Relaxed surfaces of La4ThSb5 (I4/m)

Miller indices refer to the conventional cell with roughly a = 10.1 Å, c = 6.4 Å. A slab's termination, or an adsorbate's site, needn't be the most stable one. Unless it was free, the lattice is the bulk crystal's, which may come from another functional.

A (001) slab (16 La, 20 Sb and 4 Th atoms), relaxed in PBEsol:
40
Lattice="10.1435 0 0 0 10.1435 0 0 0 25.2616" pbc="T T F"
Sb 7.165 1.003 7.726
Sb 1.003 2.979 7.726
Sb 9.14 7.165 7.726
Sb 2.979 9.14 7.726
Sb 5.072 5.072 7.797
La 4.073 2.015 7.919
La 8.129 4.073 7.919
La 2.015 6.07 7.919
La 6.07 8.129 7.919
Th 0 0 8.045
La 7.084 1.002 11.016
Sb 4.064 2.07 11.043
La 1.002 3.06 11.016
Sb 8.073 4.064 11.043
Th 5.072 5.072 10.993
Sb 2.07 6.079 11.043
La 9.141 7.084 11.016
Sb 6.079 8.073 11.043
La 3.06 9.141 11.016
Sb 0 0 11.102
Sb 7.142 1.008 14.219
La 4.07 2.012 14.245
Sb 1.008 3.002 14.219
La 8.131 4.07 14.245
Sb 5.072 5.072 14.16
La 2.012 6.074 14.245
Sb 9.136 7.142 14.219
La 6.074 8.131 14.245
Sb 3.002 9.136 14.219
Th 0 0 14.269
Th 5.072 5.072 17.216
La 7.086 0.998 17.343
La 0.998 3.057 17.343
La 9.145 7.086 17.343
La 3.057 9.145 17.343
Sb 0 0 17.465
Sb 4.068 2.093 17.536
Sb 8.05 4.068 17.536
Sb 2.093 6.075 17.536
Sb 6.075 8.05 17.536

A (310) slab (16 La, 20 Sb and 4 Th atoms), relaxed in PBEsol:
40
Lattice="6.4144 0 0 3.2072 16.0383 0 0 0 25.3584" pbc="T T F"
Sb 6.414 0.071 7.747
Sb 3.207 3.21 7.787
Sb 6.414 6.338 7.78
Sb 3.207 9.626 7.767
Sb 6.414 12.828 7.864
La 3.207 0.003 7.97
La 3.207 6.421 8.004
La 6.414 9.6 7.957
La 3.207 12.841 7.957
Th 6.414 3.206 8.063
La 3.207 9.617 11.047
La 3.207 3.193 11.076
Sb 6.414 3.211 11.101
Sb 3.207 6.41 11.148
La 6.414 6.438 11.068
Sb 6.414 9.667 11.091
Sb 3.207 12.832 11.087
Th 6.414 12.83 11.056
La 3.207 16.037 11.053
Sb 6.414 15.995 11.091
Sb 6.414 12.836 14.211
La 3.207 0.015 14.282
La 6.414 3.209 14.306
Sb 3.207 3.251 14.268
Th 3.207 6.416 14.303
Sb 6.414 6.414 14.272
Sb 3.207 9.579 14.268
La 6.414 9.628 14.311
La 3.207 12.808 14.291
Sb 3.207 16.034 14.258
Th 0 0.002 17.295
La 3.207 3.205 17.388
La 6.414 6.405 17.401
La 3.207 9.646 17.401
La 6.414 12.825 17.355
Sb 3.207 6.418 17.495
Sb 6.414 3.137 17.611
Sb 6.414 9.62 17.592
Sb 3.207 12.908 17.579
Sb 6.414 16.035 17.571

A (100) slab (12 La, 15 Sb and 3 Th atoms), relaxed in PBEsol with the first 10 atoms held:
30
Lattice="6.4144 0 0 0 10.1435 0 0 0 29.8394" pbc="T T F"
Sb 0 9.141 12.948
La 3.207 9.143 12.892
La 0 6.072 13.926
Sb 3.207 6.075 13.869
Sb 0 2.997 14.942
La 3.207 3.053 14.944
Th 0 0 15.945
Sb 3.207 0 15.945
Sb 0 7.147 16.948
La 3.207 7.091 16.945
Sb 3.207 4.017 7.87
La 0 3.889 7.966
Sb 0 0.952 8.782
La 3.207 1.017 8.964
Sb 3.207 8.087 9.802
La 0 8.187 9.995
Sb 0 5.087 10.833
Th 3.207 5.102 10.81
La 0 2.025 11.905
Sb 3.207 2.091 11.891
La 0 4.065 17.938
Sb 3.207 4.034 17.968
Sb 0 0.991 18.984
La 3.207 0.964 19.059
La 0 8.063 19.897
Sb 3.207 8.053 20.119
Th 3.207 5.033 20.819
Sb 0 5.133 21.064
La 0 2.184 21.855
Sb 3.207 2.205 22.075
